Relaxed surfaces of Ni4As3Te2 (R3m)

Miller indices refer to the conventional cell with roughly a = 3.7 Å, c = 39.7 Å. A slab's termination, or an adsorbate's site, needn't be the most stable one. Unless it was free, the lattice is the bulk crystal's, which may come from another functional.

A (0001) slab (3 As, 4 Ni and 2 Te atoms), relaxed in RPBE:
9
Lattice="3.6632 0 0 -1.8316 3.1724 0 0 0 24.6987" pbc="T T F"
Te 0 0 7.082
Ni 0 2.115 8.533
As 1.832 1.057 9.787
Ni 0 2.115 11.053
As 0 0 12.346
Ni 0 2.115 13.638
As 1.832 1.057 14.905
Ni 0 2.115 16.158
Te 0 0 17.61

A (0001) slab with O added as an adsorbate (9 As, 12 Ni, 1 O and 6 Te atoms), relaxed in RPBE with the first 18 atoms held:
28
Lattice="0 6.3448 0 -5.4948 3.1724 0 0 0 24.6987" pbc="T T F"
Te 0 0 5.832
Te -1.832 3.172 5.832
Te -3.663 6.345 5.832
Ni -3.663 2.115 7.283
Ni 0 2.115 7.283
Ni -1.832 5.287 7.283
As -1.832 1.057 8.537
As -3.663 4.23 8.537
As 0 4.23 8.537
Ni -3.663 2.115 9.803
Ni 0 2.115 9.803
Ni -1.832 5.287 9.803
As 0 0 11.096
As -1.832 3.172 11.096
As -3.663 6.345 11.096
Ni -3.663 2.115 12.388
Ni 0 2.115 12.388
Ni -1.832 5.287 12.388
As -0.005 4.233 13.447
As -1.815 1.084 13.811
As -3.678 4.202 13.811
Ni -1.662 5.189 14.918
Ni -5.481 5.489 14.9
Ni -3.83 8.347 14.9
Te -3.508 6.255 16.341
Te -1.633 3.216 16.612
Te -5.434 9.323 16.612
O -0.389 4.455 17.72

A (0001) slab with O added as an adsorbate (9 As, 12 Ni, 1 O and 6 Te atoms), relaxed in RPBE with the first 18 atoms held:
28
Lattice="0 6.3448 0 -5.4948 3.1724 0 0 0 24.6987" pbc="T T F"
Te 0 0 5.832
Te -1.832 3.172 5.832
Te -3.663 6.345 5.832
Ni -3.663 2.115 7.283
Ni 0 2.115 7.283
Ni -1.832 5.287 7.283
As -1.832 1.057 8.537
As -3.663 4.23 8.537
As 0 4.23 8.537
Ni -3.663 2.115 9.803
Ni 0 2.115 9.803
Ni -1.832 5.287 9.803
As 0 0 11.096
As -1.832 3.172 11.096
As -3.663 6.345 11.096
Ni -3.663 2.115 12.388
Ni 0 2.115 12.388
Ni -1.832 5.287 12.388
As -1.83 1.058 13.621
As -3.661 4.229 13.622
As -5.494 7.401 13.621
Ni -5.443 5.257 14.936
Ni -1.83 5.341 14.935
Ni -3.709 8.431 14.935
Te -1.829 3.171 16.232
Te -3.66 6.344 16.394
Te -5.493 9.515 16.394
O -1.835 3.175 18.079

A (0001) slab with O2H added as an adsorbate (9 As, 1 H, 12 Ni, 2 O and 6 Te atoms), relaxed in RPBE with the first 18 atoms held:
30
Lattice="0 6.3448 0 -5.4948 3.1724 0 0 0 24.6987" pbc="T T F"
Te 0 0 5.832
Te -1.832 3.172 5.832
Te -3.663 6.345 5.832
Ni -3.663 2.115 7.283
Ni 0 2.115 7.283
Ni -1.832 5.287 7.283
As -1.832 1.057 8.537
As -3.663 4.23 8.537
As 0 4.23 8.537
Ni -3.663 2.115 9.803
Ni 0 2.115 9.803
Ni -1.832 5.287 9.803
As 0 0 11.096
As -1.832 3.172 11.096
As -3.663 6.345 11.096
Ni -3.663 2.115 12.388
Ni 0 2.115 12.388
Ni -1.832 5.287 12.388
As -5.483 7.398 13.551
As -1.843 1.069 13.72
As -3.671 4.239 13.737
Ni -1.775 5.269 14.848
Ni -5.483 5.403 14.944
Ni -3.761 8.392 14.962
Te -0.093 0.091 16.339
Te -1.938 3.212 16.323
Te -3.687 6.36 16.557
O -4.947 7.354 18.117
O -5.103 6.486 19.287
H -4.42 6.859 19.879
